Relaxed structures: LaInO3/SrSnO3 on LaInO3(001)

Each layer is strained to the substrate's lattice, and an alloy is one ordered cell. In a superlattice, the layers' middles were held while the interfaces relaxed.

A superlattice of the two layers (In11La11O72Sn13Sr13), relaxed in r2SCAN:
120
Lattice="5.839 0 0 0 5.839 0 0 0 48.6153" pbc="T T T"
In 0.037 0 0.014
Sn 2.885 2.933 0.025
O 4.1 1.292 0.49
O 4.561 4.124 0.494
O 0.599 0.229 2.086
La 5.773 2.652 2.052
O 2.326 3.127 2.051
La 2.963 5.595 2.051
O 4.074 1.163 3.64
O 4.684 4.078 3.641
In 5.824 0.002 4.138
In 2.935 2.924 4.136
O 1.162 1.765 4.606
O 1.767 4.683 4.594
La 2.843 0.275 6.188
O 3.58 2.664 6.196
La 0.075 3.192 6.19
O 5.181 5.584 6.194
O 1.163 1.755 7.761
O 1.756 4.675 7.761
In 0 0 8.254
In 2.92 2.92 8.254
O 4.083 1.164 8.748
O 4.676 4.084 8.748
O 0.657 0.254 10.318
La 5.765 2.645 10.318
O 2.262 3.173 10.318
La 2.993 5.564 10.318
O 4.083 1.164 11.888
O 4.676 4.084 11.888
In 0 0 12.382
In 2.92 2.92 12.382
O 1.163 1.755 12.875
O 1.756 4.675 12.875
La 2.846 0.275 14.445
O 3.577 2.666 14.445
La 0.074 3.194 14.445
O 5.182 5.585 14.445
O 1.163 1.753 16.003
O 1.752 4.674 16.007
In 5.833 0.004 16.506
In 2.92 2.92 16.505
O 4.076 1.164 17.012
O 4.67 4.091 17.025
O 0.648 0.257 18.558
La 5.765 2.651 18.597
O 2.265 3.169 18.552
La 2.981 5.563 18.583
O 4.068 1.161 20.176
O 4.657 4.075 20.22
In 0.008 0.001 20.622
In 2.881 2.904 20.625
O 1.09 1.798 21.045
O 1.678 4.609 21.079
Sr 2.864 0.207 22.648
La 0.062 3.182 22.621
O 3.482 2.784 22.736
O 5.337 5.649 22.742
O 1.252 1.666 24.327
O 1.6 4.518 24.343
Sn 5.81 0.015 24.697
Sn 2.945 2.92 24.693
O 4.202 1.292 25.063
O 4.552 4.208 25.051
O 0.454 0.106 26.679
Sr 5.809 2.762 26.706
O 2.476 3.013 26.682
Sr 2.959 5.67 26.714
O 4.231 1.307 28.387
O 4.533 4.229 28.383
Sn 2.92 2.913 28.678
Sn 0.006 5.836 28.678
O 1.311 1.606 28.982
O 1.615 4.527 28.975
Sr 2.89 0.146 30.682
O 3.346 2.828 30.672
Sr 0.032 3.068 30.68
O 5.416 5.744 30.672
O 1.308 1.609 32.37
O 1.612 4.529 32.37
Sn 0 0 32.667
Sn 2.92 2.92 32.667
O 4.227 1.31 32.965
O 4.531 4.23 32.965
O 0.426 0.092 34.661
Sr 5.807 2.77 34.661
O 2.494 3.011 34.661
Sr 2.951 5.69 34.661
O 4.227 1.31 36.357
O 4.531 4.23 36.357
Sn 0 0 36.654
Sn 2.92 2.92 36.654
O 1.308 1.609 36.952
O 1.612 4.529 36.952
Sr 2.888 0.149 38.648
O 3.345 2.828 38.648
Sr 0.032 3.069 38.648
O 5.413 5.747 38.648
O 1.308 1.608 40.339
O 1.611 4.528 40.34
Sn 2.919 2.919 40.644
Sn 0.001 5.838 40.643
O 4.227 1.308 40.934
O 4.533 4.229 40.934
O 0.43 0.095 42.638
Sr 5.809 2.768 42.629
O 2.489 3.013 42.634
Sr 2.953 5.687 42.632
O 4.226 1.316 44.313
O 4.535 4.224 44.304
Sn 5.835 0.006 44.631
Sn 2.93 2.926 44.632
O 1.309 1.621 44.933
O 1.63 4.537 44.929
Sr 2.898 0.189 46.589
O 3.382 2.797 46.643
Sr 0.037 3.114 46.585
O 5.38 5.705 46.594
O 1.197 1.817 48.368
O 1.824 4.667 48.367
